Relaxed point defects in CdZn2Sn3N6 (P21)

Each is one defect in a periodic cell, named by the atoms that it adds and removes. Nearby atoms may have rearranged, and its site needn't be the most stable one. Unless it was free, the lattice is the bulk crystal's, which may come from another functional.

One Zn vacancy (Cd8N48Sn24Zn15, charge -1, atomic moments summing to 0.7 μB), loosely relaxed in r2SCAN+rVV10:
95
Lattice="-5.9207 0 -10.2114 5.9434 0 -10.2039 5.9321 -11.0904 0.0038" pbc="T T T"
N 0.976 -0.696 -18.838
N 4.995 -9.017 -18.723
Sn 1.013 -2.762 -18.749
Zn 4.019 -8.325 -17.076
N 4.134 -6.294 -17.024
Cd 2.027 -5.554 -17.026
N 2.045 -3.284 -17.023
N 5.012 -9.027 -15.455
N -0.926 -3.477 -15.447
Sn 4.954 -11.078 -15.306
Sn 6.935 -8.3 -15.307
Sn 4.964 -5.529 -15.304
Sn 1.006 -2.77 -15.31
N 0.956 -6.253 -15.169
N 0.957 -0.711 -15.139
N 1.841 -9.061 -13.604
N 7.773 -9.06 -13.593
Cd 3.947 -8.327 -13.599
N 3.917 -6.062 -13.599
Zn 1.953 -5.554 -13.553
N 1.842 -3.529 -13.59
Cd -1.992 -2.772 -13.589
Cd 3.947 -2.777 -13.592
N -2.031 -0.503 -13.608
N 3.929 -0.512 -13.596
Zn 7.91 -11.078 -13.527
N 0.887 -0.747 -12.053
Sn 4.91 -11.072 -11.862
Sn 1.014 -8.325 -11.868
N 0.985 -6.248 -11.897
N 6.912 -6.242 -11.904
Sn 4.957 -5.555 -11.875
Sn -0.981 -5.545 -11.871
Sn 6.972 -8.337 -11.828
N 5.008 -3.499 -11.755
Sn 1.021 -2.785 -11.847
Sn 4.92 -0.002 -11.838
N 5.011 -9.017 -11.75
N -0.922 -3.485 -11.747
Zn 2.006 -5.554 -10.253
Zn -3.954 -0.007 -10.255
N 2.042 -9.031 -10.202
N 8.008 -8.923 -10.196
Zn 3.962 -8.321 -10.158
Zn 9.883 -8.325 -10.156
N 3.921 -6.259 -10.21
N -2.005 -6.243 -10.215
Zn 7.927 -5.564 -10.247
N -3.904 -3.482 -10.207
N 2.043 -3.504 -10.198
Zn -1.982 -2.779 -10.163
Zn 3.962 -2.774 -10.16
N 4.036 -0.801 -10.212
N -2.039 -0.714 -10.215
N 0.95 -6.261 -8.669
Sn 4.927 -11.084 -8.553
Sn 6.961 -8.33 -8.571
N 6.876 -6.246 -8.646
Sn -0.985 -5.544 -8.554
Sn 1.007 -2.76 -8.556
N 0.885 -0.734 -8.636
Sn 4.924 -0.007 -8.581
N 4.974 -9.009 -8.515
Sn 1.009 -8.324 -8.541
Sn 4.95 -5.549 -8.542
N -0.963 -3.475 -8.52
N 4.976 -3.48 -8.506
Zn 4.013 -8.323 -6.86
Zn -1.928 -2.769 -6.869
Zn 4.005 -2.774 -6.862
Cd 2.026 0 -6.896
Cd 2.009 -11.087 -6.795
N 2.04 -8.823 -6.813
N 7.972 -8.824 -6.819
N 4.114 -6.295 -6.811
Cd 2.012 -5.555 -6.821
N 2.04 -3.293 -6.828
N -1.835 -0.742 -6.81
N 4.128 -0.749 -6.82
N 5 -9.027 -5.241
N -0.932 -3.475 -5.25
Sn 4.961 -11.08 -5.098
Sn 6.928 -8.307 -5.116
Sn 4.95 -5.532 -5.094
Sn 0.999 -2.756 -5.121
N 0.947 -6.248 -4.963
N 0.965 -0.698 -4.998
Cd 3.935 -8.326 -3.384
N 3.907 -6.055 -3.385
N 1.823 -3.512 -3.392
Zn 1.933 -0.002 -3.363
Zn 1.936 -5.545 -3.34
Sn 0.988 -2.759 -1.658
N 0.976 -0.684 -1.714
N 5.004 -9.023 -1.542

One Sn vacancy (Cd8N48Sn23Zn16, charge -4), relaxed in r2SCAN+rVV10:
95
Lattice="-5.9207 0 -10.2114 5.9434 0 -10.2039 5.9321 -11.0904 0.0038" pbc="T T T"
Sn 1.023 -2.749 -18.756
N 0.966 -0.691 -18.849
N 4.978 -9.033 -18.723
Zn 4.026 -8.319 -17.076
N 4.145 -6.278 -16.994
Cd 2.03 -5.557 -17.03
N 2.051 -3.294 -17.029
N 5.003 -9.035 -15.462
N -0.916 -3.495 -15.443
Sn 6.921 -8.298 -15.316
Sn 4.969 -5.487 -15.282
Sn 1.016 -2.77 -15.306
Sn -0.968 -0.011 -15.327
N 0.96 -6.25 -15.176
N 0.946 -0.724 -15.186
N 3.867 -0.376 -13.667
N 1.855 -9.078 -13.628
N 7.695 -9.09 -13.597
Cd 3.948 -8.335 -13.606
N 3.95 -6.077 -13.591
Zn 1.991 -5.521 -13.567
N 1.898 -3.501 -13.601
N -2.005 -0.558 -13.634
Cd -1.999 -2.862 -13.535
Cd 3.974 -2.534 -13.471
Zn 1.958 -0.056 -13.546
Sn 1.043 -8.333 -11.878
Sn 6.926 -8.322 -11.864
N 6.907 -6.251 -11.885
N 1.142 -6.221 -11.914
Sn -0.974 -5.914 -11.866
Sn 4.957 -5.513 -11.869
Sn 0.956 -2.87 -11.869
N 0.932 -0.771 -11.912
Sn -1.015 -0.041 -11.898
N 4.993 -9.055 -11.749
N -0.93 -3.701 -11.743
N 5.019 -3.479 -11.724
Zn 2.017 -5.55 -10.252
Zn -3.943 -0.027 -10.273
Zn 2.05 -0.035 -10.33
N 2.049 -9.036 -10.187
N 7.944 -9.043 -10.209
Zn 3.953 -8.32 -10.168
N 3.944 -6.261 -10.205
Zn 7.908 -5.506 -10.239
N -3.922 -3.477 -10.208
N 2.028 -3.513 -10.198
Zn -1.971 -2.847 -10.21
Zn 3.947 -2.724 -10.169
N -1.996 -0.755 -10.221
Zn 9.851 -8.313 -10.105
N -2.097 -6.201 -10.091
N 3.793 -0.802 -10.102
N 0.934 -6.26 -8.667
N 6.87 -6.272 -8.652
N 0.942 -0.679 -8.686
Sn 4.911 -0.035 -8.672
Sn 0.983 -8.327 -8.559
Sn 1.038 -2.731 -8.557
Sn -0.991 -0.014 -8.578
N 4.964 -9.019 -8.53
Sn 6.93 -8.332 -8.549
Sn -0.991 -5.502 -8.532
Sn 4.953 -5.539 -8.541
N 4.99 -3.483 -8.499
N -0.935 -3.434 -8.5
Zn 3.997 -8.322 -6.869
Zn 4.02 -2.756 -6.855
N -1.82 -0.737 -6.865
Cd 2.056 -0.009 -6.865
N 2.021 -8.816 -6.825
N 7.975 -8.814 -6.829
N 4.111 -6.293 -6.825
Cd 2.01 -5.546 -6.823
N 2.042 -3.285 -6.821
Zn -1.923 -2.751 -6.845
N 4.149 -0.74 -6.834
Cd -3.915 -0.005 -6.801
N 5.016 -9.036 -5.301
N -0.951 -3.441 -5.205
Sn 6.917 -8.309 -5.113
Sn 4.931 -5.555 -5.074
Sn 0.995 -2.746 -5.101
Sn -1 -0.015 -5.091
N 0.939 -6.246 -4.971
N 0.962 -0.695 -5.034
Cd 3.937 -8.631 -3.359
N 3.859 -6.13 -3.441
N 1.786 -3.534 -3.379
Zn 1.909 -0.034 -3.363
Zn 1.95 -5.55 -3.342
Sn 0.976 -2.634 -1.657
N 1.175 -0.66 -1.699
N 4.965 -8.173 -1.534

One Sn vacancy (Cd8N48Sn23Zn16, charge -3, atomic moments summing to 0.7 μB), loosely relaxed in r2SCAN+rVV10:
95
Lattice="-5.9207 0 -10.2114 5.9434 0 -10.2039 5.9321 -11.0904 0.0038" pbc="T T T"
N 0.989 -0.696 -18.856
Sn 1.035 -2.758 -18.757
N 4.983 -9.02 -18.734
Zn 4.02 -8.314 -17.078
N 4.143 -6.281 -17
Cd 2.032 -5.555 -17.028
N 2.054 -3.289 -17.029
N 4.999 -9.042 -15.472
N -0.914 -3.493 -15.448
Sn 6.92 -8.304 -15.321
Sn 4.972 -5.499 -15.287
Sn 1.016 -2.767 -15.309
Sn -0.978 -0.013 -15.336
N 0.961 -6.247 -15.176
N 0.937 -0.719 -15.199
N 3.831 -0.427 -13.669
N 1.853 -9.074 -13.623
N 7.697 -9.096 -13.601
Cd 3.947 -8.333 -13.612
N 3.951 -6.074 -13.593
Zn 1.991 -5.524 -13.567
N 1.89 -3.505 -13.605
N -2.021 -0.563 -13.643
Zn 1.933 -0.054 -13.551
Cd -1.995 -2.87 -13.537
Cd 3.974 -2.582 -13.504
Sn 1.04 -8.32 -11.878
Sn 6.926 -8.323 -11.87
N 6.909 -6.253 -11.885
N 1.142 -6.21 -11.909
Sn -0.971 -5.91 -11.865
Sn 4.958 -5.521 -11.871
Sn 0.955 -2.873 -11.876
N 0.93 -0.771 -11.915
Sn -1.02 -0.036 -11.909
N 4.993 -9.055 -11.754
N -0.927 -3.699 -11.742
N 5.021 -3.478 -11.733
Zn 2.022 -5.542 -10.252
Zn -3.923 -0.016 -10.28
Zn 1.999 -0.024 -10.326
N 2.052 -9.031 -10.192
N 7.945 -9.045 -10.208
Zn 3.957 -8.319 -10.171
N 3.944 -6.258 -10.206
Zn 7.908 -5.505 -10.243
N -3.919 -3.476 -10.213
N 2.04 -3.49 -10.194
Zn -1.969 -2.846 -10.214
Zn 3.967 -2.761 -10.186
N -1.983 -0.754 -10.223
Zn 9.845 -8.298 -10.113
N -2.098 -6.197 -10.094
N 3.762 -0.817 -10.039
N 6.87 -6.261 -8.653
N 0.936 -6.246 -8.667
N 0.972 -0.693 -8.677
Sn 10.911 -11.088 -8.605
Sn 0.998 -8.309 -8.563
Sn -0.974 -0.012 -8.582
N 4.971 -9.02 -8.532
Sn 6.931 -8.32 -8.546
Sn -0.994 -5.503 -8.533
Sn 4.949 -5.537 -8.543
N 4.986 -3.467 -8.509
N -0.943 -3.434 -8.502
Sn 1.024 -2.754 -8.543
Zn 4.002 -8.323 -6.87
N -1.789 -0.736 -6.86
N 4.128 -0.748 -6.862
Cd 7.965 -11.088 -6.823
N 2.025 -8.818 -6.83
N 7.971 -8.814 -6.827
N 4.115 -6.292 -6.826
Cd 2.012 -5.551 -6.816
N 2.042 -3.285 -6.816
Zn -1.92 -2.751 -6.845
Zn 4.018 -2.772 -6.85
Cd -3.888 -0.004 -6.798
N 5.014 -9.041 -5.294
N -0.946 -3.455 -5.216
Sn 6.914 -8.303 -5.109
Sn 4.934 -5.554 -5.075
Sn 0.992 -2.752 -5.097
Sn -1.002 -0.015 -5.066
N 0.942 -6.254 -4.969
N 0.953 -0.701 -5.008
Cd 3.926 -8.589 -3.374
N 3.862 -6.119 -3.439
N 1.789 -3.537 -3.379
Zn 1.95 -5.555 -3.341
Zn 1.896 -0.024 -3.342
Sn 0.986 -2.641 -1.663
N 1.138 -0.656 -1.682
N 4.96 -8.18 -1.541

One interstitial N atom (Cd8N49Sn24Zn16, charge +1), loosely relaxed in r2SCAN+rVV10:
97
Lattice="-5.9207 0 -10.2114 5.9434 0 -10.2039 5.9321 -11.0904 0.0038" pbc="T T T"
N 0.954 -0.704 -18.875
Sn 1.001 -2.765 -18.752
N 4.972 -9.007 -18.728
Zn 3.983 -8.338 -17.067
Cd 7.904 -11.071 -17
N 4.097 -6.297 -17.019
Cd 1.981 -5.592 -17.042
N 1.941 -3.324 -16.989
N 4.986 -9.024 -15.459
N -0.968 -3.518 -15.413
Sn 4.944 -11.074 -15.304
Sn 6.914 -8.307 -15.313
Sn 4.943 -5.541 -15.3
Sn 0.926 -2.772 -15.272
N 0.945 -6.246 -15.158
N 0.931 -0.72 -15.152
N 1.818 -9.07 -13.59
N 7.749 -9.071 -13.596
Cd 3.916 -8.321 -13.607
N 3.887 -6.057 -13.603
N 1.8 -3.519 -13.573
Cd -2.03 -2.783 -13.601
Cd 3.901 -2.783 -13.598
N -2.027 -0.518 -13.605
N 3.904 -0.521 -13.573
Zn 1.945 -0.003 -13.554
Zn 1.926 -5.541 -13.547
Sn 10.856 -11.077 -11.855
Sn 4.951 -11.044 -11.908
Sn 0.992 -8.311 -11.864
Sn 6.936 -8.306 -11.866
N 0.958 -6.236 -11.891
N 6.896 -6.237 -11.905
Sn 4.918 -5.581 -11.872
Sn -1.004 -5.544 -11.874
N 0.969 -0.687 -11.887
N 4.998 -8.996 -11.761
N 4.963 -3.517 -11.788
Sn 0.989 -2.754 -11.844
N -0.947 -3.478 -11.709
Zn -2.239 -2.639 -10.465
Zn 1.958 -11.078 -10.276
Zn 7.928 -11.064 -10.267
Zn 2.013 -5.583 -10.268
N 2.111 -3.52 -10.267
N -2.063 -0.662 -10.302
N 2.022 -9.039 -10.214
N 7.953 -9.03 -10.205
Zn 9.854 -8.332 -10.164
N -2.056 -6.255 -10.225
N 3.91 -6.303 -10.207
Zn 7.882 -5.564 -10.249
N -3.996 -3.507 -10.246
Zn 4.011 -2.774 -10.202
N 3.906 -0.719 -10.204
Zn 3.955 -8.383 -10.129
N 0.968 -6.282 -8.673
N 6.847 -6.301 -8.675
Sn -0.985 -5.705 -8.562
Sn 4.926 -5.561 -8.554
N 1.011 -0.709 -8.65
Sn 10.862 -11.087 -8.544
N 4.954 -9.164 -8.517
Sn 6.882 -8.376 -8.546
Sn 1.015 -8.346 -8.547
N -0.583 -3.557 -8.521
N 4.96 -3.478 -8.519
N -1.456 -2.652 -8.526
Sn 1.384 -2.709 -8.541
Sn -1.004 -0.209 -8.547
Zn 4.011 -8.385 -6.886
Cd 7.952 -11.053 -6.769
N 2.025 -8.826 -6.813
N 7.943 -8.813 -6.817
N 4.118 -6.338 -6.827
Cd 2.016 -5.604 -6.805
N 2.118 -3.336 -6.751
Zn 4.065 -2.781 -6.822
N 4.112 -0.757 -6.819
N -1.871 -0.7 -6.723
Zn -2.181 -2.642 -6.556
N -0.951 -3.487 -5.276
N 4.986 -9 -5.223
Sn 6.915 -8.294 -5.098
Sn 4.925 -5.572 -5.095
Sn 0.977 -2.752 -5.124
Sn 4.955 -11.038 -5.041
N 0.922 -6.254 -4.962
N 0.938 -0.707 -4.959
Cd 3.902 -8.317 -3.379
N 3.879 -6.053 -3.375
Zn 1.916 -5.543 -3.352
N 1.79 -3.52 -3.401
Zn 1.933 -0.003 -3.337
Sn 0.917 -2.773 -1.7
N 0.935 -0.702 -1.698
N 4.977 -9.017 -1.534

One interstitial N atom (Cd8N49Sn24Zn16, charge +3), loosely relaxed in r2SCAN+rVV10:
97
Lattice="-5.9207 0 -10.2114 5.9434 0 -10.2039 5.9321 -11.0904 0.0038" pbc="T T T"
N 0.955 -0.648 -18.874
Sn 0.99 -2.711 -18.754
N 5.005 -8.93 -18.727
Cd 7.927 -11.087 -16.98
Zn 3.986 -8.385 -17.006
N 4.07 -6.304 -16.98
Cd 1.982 -5.529 -17.02
N 1.954 -3.266 -16.995
N 5.013 -9.025 -15.435
N -0.973 -3.488 -15.42
Sn 4.948 -11.071 -15.292
Sn 6.936 -8.301 -15.304
Sn 4.965 -5.532 -15.286
Sn 0.922 -2.753 -15.258
N 0.948 -6.213 -15.157
N 0.936 -0.706 -15.148
Zn 7.884 -11.074 -13.553
N 1.837 -9.051 -13.596
N 7.772 -9.054 -13.588
Cd 3.928 -8.298 -13.603
N 3.897 -6.033 -13.599
N 1.805 -3.508 -13.57
Cd -2.028 -2.768 -13.602
Cd 3.902 -2.771 -13.59
N -2.02 -0.509 -13.583
N 3.913 -0.512 -13.604
Zn 1.951 -11.072 -13.543
Zn 1.936 -5.532 -13.543
Sn 10.869 -11.075 -11.88
Sn 4.968 -11.011 -11.901
Sn 1.012 -8.298 -11.873
Sn 6.947 -8.269 -11.878
N 0.971 -6.221 -11.881
N 6.905 -6.202 -11.9
Sn 4.928 -5.554 -11.873
Sn -0.984 -5.53 -11.889
Sn 0.988 -2.724 -11.86
N 0.981 -0.664 -11.886
N 5.016 -8.969 -11.759
N 4.969 -3.489 -11.777
N -0.929 -3.47 -11.703
Zn -2.25 -2.558 -10.593
Zn 1.977 -11.069 -10.284
Zn 7.935 -11.013 -10.292
N -2.068 -6.271 -10.267
Zn 2.012 -5.571 -10.264
Zn 7.893 -5.52 -10.255
N 2.075 -9.04 -10.247
N 7.947 -8.993 -10.202
Zn 9.853 -8.393 -10.226
Zn 3.973 -8.301 -10.169
N 3.916 -6.246 -10.203
N -3.964 -3.455 -10.234
N 2.082 -3.497 -10.247
Zn 4.033 -2.735 -10.204
N 3.902 -0.683 -10.206
N -2.009 -0.638 -10.241
N 1.01 -6.343 -8.673
N 6.872 -6.217 -8.668
N 0.97 -0.643 -8.662
Sn -0.989 -6.143 -8.566
Sn 4.936 -11.073 -8.542
Sn 10.86 -11.041 -8.544
N 4.974 -9.013 -8.521
Sn 1.12 -8.424 -8.541
Sn 6.924 -8.278 -8.543
Sn 4.936 -5.521 -8.548
N -0.717 -3.717 -8.512
N 4.957 -3.435 -8.523
N -1.625 -3.024 -8.511
Sn 1.519 -2.574 -8.547
Zn 4.028 -8.311 -6.856
Cd 7.949 -11.004 -6.756
N 2.074 -8.844 -6.782
N 7.949 -8.778 -6.816
N 4.115 -6.284 -6.828
Cd 2.009 -5.588 -6.812
N 2.088 -3.316 -6.773
Zn 4.078 -2.75 -6.825
N -1.81 -0.688 -6.793
N 4.099 -0.723 -6.826
Zn -2.208 -2.568 -6.416
N -0.933 -3.482 -5.274
N 5.005 -8.979 -5.233
Sn 4.974 -11.012 -5.062
Sn 6.926 -8.26 -5.089
Sn 4.928 -5.544 -5.094
Sn 0.976 -2.723 -5.113
N 0.939 -6.245 -4.97
N 0.95 -0.684 -4.962
Cd 3.919 -8.296 -3.39
N 3.888 -6.032 -3.377
Zn 1.927 -5.536 -3.355
N 1.798 -3.512 -3.409
Sn 0.926 -2.759 -1.712
N 0.952 -0.692 -1.697
N 5.004 -9.021 -1.557

One interstitial N atom (Cd8N49Sn24Zn16, charge -1), loosely relaxed in r2SCAN+rVV10:
97
Lattice="-5.9207 0 -10.2114 5.9434 0 -10.2039 5.9321 -11.0904 0.0038" pbc="T T T"
N 0.945 -0.902 -18.889
N 4.991 -9.072 -18.729
Sn 0.995 -3.086 -18.692
Zn 4.032 -8.333 -17.08
Cd 1.994 -0.125 -17.074
N 4.208 -6.312 -16.995
N 2.105 -3.122 -16.898
Cd 2.241 -5.411 -16.623
N -0.928 -3.465 -15.465
N 5.001 -8.996 -15.433
Sn 4.938 -11.044 -15.286
Sn 6.953 -8.337 -15.327
Sn 5.027 -5.54 -15.258
Sn 0.982 -2.7 -15.264
N 0.929 -0.651 -15.139
N 0.935 -6.27 -15.036
N 1.847 -9.063 -13.589
N 7.786 -9.065 -13.594
Cd 3.938 -8.288 -13.584
N 3.935 -6.028 -13.563
N 1.823 -3.498 -13.557
Cd -1.997 -2.778 -13.6
Cd 3.937 -2.787 -13.592
N -2.026 -0.507 -13.583
N 3.914 -0.514 -13.596
Zn 7.883 -11.082 -13.535
Zn 1.97 -5.526 -13.477
N 6.908 -6.25 -12.021
Sn 4.927 -11.065 -11.86
Sn 10.874 -11.066 -11.875
Sn 6.942 -8.309 -11.877
N 0.995 -6.251 -11.861
Sn -0.955 -5.536 -11.893
N 0.959 -0.675 -11.889
Sn 1.026 -8.324 -11.849
Sn 4.966 -5.539 -11.815
Sn 0.983 -2.744 -11.843
N 4.999 -9.004 -11.735
N -0.937 -3.474 -11.748
N 5.007 -3.473 -11.739
Zn 8.017 -5.544 -10.457
Zn 7.925 -11.07 -10.254
N -3.87 -3.511 -10.261
N 2.041 -9.061 -10.186
N 7.972 -9.032 -10.224
N -1.973 -6.272 -10.24
N 3.873 -6.237 -10.188
Zn 1.974 -5.533 -10.237
N 1.999 -3.474 -10.198
Zn -1.997 -2.766 -10.16
Zn 3.9 -2.712 -10.209
N -2.017 -0.707 -10.206
N 3.896 -0.668 -10.236
Zn -3.96 -0.062 -10.205
Zn 3.953 -8.295 -10.13
Zn 9.893 -8.337 -10.15
N 6.81 -6.306 -9.1
N 0.925 -6.267 -8.662
N 0.947 -0.693 -8.669
Sn 6.956 -8.274 -8.565
Sn -1.007 -5.535 -8.553
N 4.789 -3.325 -8.55
Sn 4.981 -0.086 -8.552
Sn 4.946 -11.069 -8.549
N 4.989 -9.005 -8.514
Sn 0.997 -8.335 -8.537
Sn 4.785 -5.416 -8.487
N -0.968 -3.458 -8.513
Sn 0.999 -2.752 -8.532
N 6.777 -5.277 -8.012
Zn 3.985 -8.345 -6.866
Cd 7.929 -11.045 -6.824
N 2.027 -8.906 -6.832
N 7.964 -8.771 -6.816
N 4.046 -6.326 -6.788
Cd 1.969 -5.536 -6.821
N 2.008 -3.273 -6.804
Zn -1.895 -2.74 -6.836
Zn 3.963 -2.715 -6.836
N -1.79 -0.719 -6.818
N 4.086 -0.699 -6.794
N 4.992 -9.006 -5.237
N -0.918 -3.487 -5.227
Sn 4.944 -11.054 -5.09
Sn 6.921 -8.296 -5.093
Sn 4.97 -5.522 -5.131
Sn 0.987 -2.726 -5.098
N 0.986 -6.285 -4.977
N 0.945 -0.674 -4.964
Cd 3.93 -8.285 -3.388
N 3.927 -6.025 -3.402
Zn 1.97 -5.524 -3.399
N 1.818 -3.497 -3.39
Zn 7.867 -11.085 -3.331
N 0.959 -0.679 -1.69
N 5.003 -9.007 -1.551
Sn 0.997 -2.752 -1.643

One interstitial N atom (Cd8N49Sn24Zn16, charge +2, atomic moments summing to 0.7 μB), loosely relaxed in r2SCAN+rVV10:
97
Lattice="-5.9207 0 -10.2114 5.9434 0 -10.2039 5.9321 -11.0904 0.0038" pbc="T T T"
N 0.95 -0.683 -18.874
Sn 0.995 -2.743 -18.756
N 4.987 -8.987 -18.724
Zn 3.985 -8.383 -17.034
N 4.08 -6.323 -16.993
Cd 1.985 -5.555 -17.026
N 1.953 -3.289 -16.994
Cd 1.981 -0.002 -16.993
N 4.996 -9.034 -15.442
N -0.972 -3.504 -15.425
Sn 4.94 -11.081 -15.293
Sn 6.923 -8.315 -15.309
Sn 4.951 -5.544 -15.295
Sn 0.924 -2.768 -15.268
N 0.944 -6.237 -15.158
N 0.929 -0.72 -15.149
N 1.822 -9.068 -13.593
N 7.758 -9.07 -13.589
Cd 3.918 -8.317 -13.601
N 3.887 -6.052 -13.604
N 1.797 -3.522 -13.571
Cd -2.035 -2.783 -13.61
Cd 3.897 -2.784 -13.59
N -2.032 -0.521 -13.588
N 3.903 -0.523 -13.596
Zn 1.943 0 -13.553
Zn 1.927 -5.543 -13.542
Sn 10.855 -11.088 -11.867
Sn 4.954 -11.037 -11.899
Sn 0.996 -8.318 -11.865
Sn 6.939 -8.297 -11.867
N 0.961 -6.24 -11.886
N 6.899 -6.226 -11.905
Sn 4.921 -5.569 -11.878
Sn -0.997 -5.544 -11.878
Sn 0.985 -2.746 -11.851
N 0.971 -0.681 -11.883
N 5.002 -8.989 -11.756
N 4.963 -3.505 -11.778
N -0.945 -3.479 -11.715
Zn -2.231 -2.611 -10.521
Zn 1.966 -11.084 -10.278
Zn 7.92 -11.053 -10.266
Zn 2.006 -5.588 -10.266
Zn 7.887 -5.548 -10.255
N -2.031 -0.664 -10.253
N 2.054 -9.051 -10.232
N 7.947 -9.025 -10.199
Zn 9.854 -8.383 -10.189
Zn 3.959 -8.321 -10.16
N -2.066 -6.282 -10.248
N 3.91 -6.266 -10.209
N -3.973 -3.484 -10.242
N 2.075 -3.515 -10.247
Zn 4.002 -2.774 -10.196
N 3.893 -0.716 -10.206
N 0.994 -6.336 -8.671
N 6.861 -6.25 -8.669
N 0.943 -0.698 -8.658
Sn -0.988 -5.956 -8.563
Sn 4.927 -5.54 -8.552
Sn -1.014 -0.023 -8.551
Sn 10.856 -11.077 -8.547
N 4.96 -9.043 -8.519
Sn 1.066 -8.404 -8.545
Sn 6.914 -8.314 -8.544
N -0.624 -3.739 -8.511
N 4.959 -3.459 -8.519
N -1.542 -2.976 -8.518
Sn 1.379 -2.671 -8.544
Zn 4.015 -8.326 -6.862
Cd 7.938 -11.043 -6.775
N 2.053 -8.847 -6.796
N 7.943 -8.809 -6.818
N 4.112 -6.301 -6.825
Cd 2.007 -5.598 -6.808
N 2.082 -3.326 -6.771
Zn 4.053 -2.773 -6.829
N -1.831 -0.705 -6.783
N 4.099 -0.747 -6.82
Zn -2.183 -2.614 -6.498
N -0.951 -3.489 -5.273
N 4.99 -8.994 -5.233
Sn 4.958 -11.031 -5.061
Sn 6.918 -8.286 -5.095
Sn 4.924 -5.558 -5.09
Sn 0.97 -2.746 -5.119
N 0.927 -6.259 -4.968
N 0.936 -0.703 -4.964
Cd 3.909 -8.316 -3.385
N 3.881 -6.051 -3.374
Zn 1.919 -5.545 -3.358
N 1.788 -3.524 -3.406
Zn 1.928 0 -3.339
Sn 0.922 -2.772 -1.703
N 0.94 -0.703 -1.696
N 4.984 -9.03 -1.546

One interstitial Sn atom (Cd8N48Sn25Zn16, charge +4), loosely relaxed in r2SCAN+rVV10:
97
Lattice="-5.9207 0 -10.2114 5.9434 0 -10.2039 5.9321 -11.0904 0.0038" pbc="T T T"
Sn 2.752 -4.591 -19.06
N 0.902 -0.443 -18.855
N 4.998 -8.88 -18.712
Sn 0.799 -2.445 -18.736
N 2.051 -3.377 -17.259
Zn 4.031 -8.316 -17.02
N 4.166 -6.262 -17.014
Cd 2.032 -5.792 -16.664
N 5.038 -9.05 -15.461
N -0.922 -3.512 -15.514
Sn 6.953 -8.307 -15.362
Sn 1.012 -2.843 -15.367
Sn 5.012 -5.519 -15.255
Sn -0.95 -0.014 -15.327
N 0.967 -0.804 -15.222
N 0.898 -6.342 -14.984
N 7.799 -9.144 -13.689
Cd 3.915 -8.331 -13.654
Cd -1.995 -2.783 -13.666
N 1.839 -9.098 -13.555
N 3.918 -6.066 -13.591
N 1.845 -3.546 -13.628
Cd 3.947 -2.789 -13.577
N -2.019 -0.539 -13.637
N 3.924 -0.539 -13.581
Zn 1.965 -0.071 -13.619
Zn 1.966 -5.556 -13.461
N 6.855 -6.388 -12.074
Sn 6.848 -8.49 -12.027
Sn 10.884 -11.068 -11.875
Sn 1.024 -8.292 -11.854
Sn 4.961 -5.555 -11.882
Sn -0.956 -5.472 -11.857
Sn 1.029 -2.725 -11.915
N 0.971 -0.65 -11.924
Sn -1.021 -0.007 -11.92
N 4.928 -9.052 -11.78
N 0.976 -6.216 -11.808
N -0.916 -3.421 -11.792
N 5.016 -3.496 -11.715
Zn 7.94 -6.488 -10.525
Zn 2.005 -11.057 -10.3
Zn 7.917 -11.069 -10.283
Zn 2.109 -5.512 -10.265
Zn -1.874 -2.566 -10.301
N 2.089 -9.026 -10.242
N 7.952 -8.875 -10.245
Zn 9.935 -8.377 -10.162
Zn 3.978 -8.291 -10.174
N 4.015 -6.239 -10.181
N 2.005 -3.46 -10.224
Zn 3.91 -2.717 -10.191
N -2.009 -0.62 -10.209
N 3.895 -0.648 -10.214
N -2.003 -6.084 -10.071
N -3.912 -3.169 -10.108
N 1.208 -6.338 -8.656
N 7.056 -6.144 -8.668
N 0.937 -0.669 -8.685
Sn 1.11 -8.414 -8.551
Sn 5.022 -5.458 -8.551
Sn 0.988 -2.73 -8.571
Sn 4.944 -11.029 -8.545
Sn 10.773 -10.949 -8.536
N 4.995 -8.955 -8.526
Sn 6.953 -8.337 -8.489
N -1.073 -3.605 -8.55
N 4.907 -3.393 -8.536
Sn -0.645 -5.694 -8.429
Zn 4.039 -8.304 -6.852
Zn 3.939 -2.75 -6.861
Cd 2.058 -11.072 -6.763
N 2.1 -8.84 -6.816
N 7.977 -8.782 -6.773
N 4.256 -6.293 -6.839
Cd 2.161 -5.541 -6.776
N 1.977 -3.289 -6.849
Zn -1.88 -2.73 -6.818
N -1.797 -0.751 -6.84
N 4.098 -0.73 -6.836
Cd 1.994 -0.006 -6.792
N 4.963 -9.056 -5.237
N -0.944 -3.477 -5.237
Sn 4.941 -5.553 -5.05
Sn 0.981 -2.749 -5.11
Sn -0.992 -0.012 -5.086
Sn 6.881 -8.395 -5.038
N 0.985 -6.254 -5.018
N 0.943 -0.704 -4.955
Cd 3.919 -8.328 -3.382
Zn 1.958 -5.558 -3.392
N 1.828 -3.543 -3.397
N 3.909 -6.058 -3.324
Zn 1.943 -0.024 -3.336
Sn 0.981 -2.771 -1.697
N 0.963 -0.709 -1.679
N 5.006 -8.995 -1.537
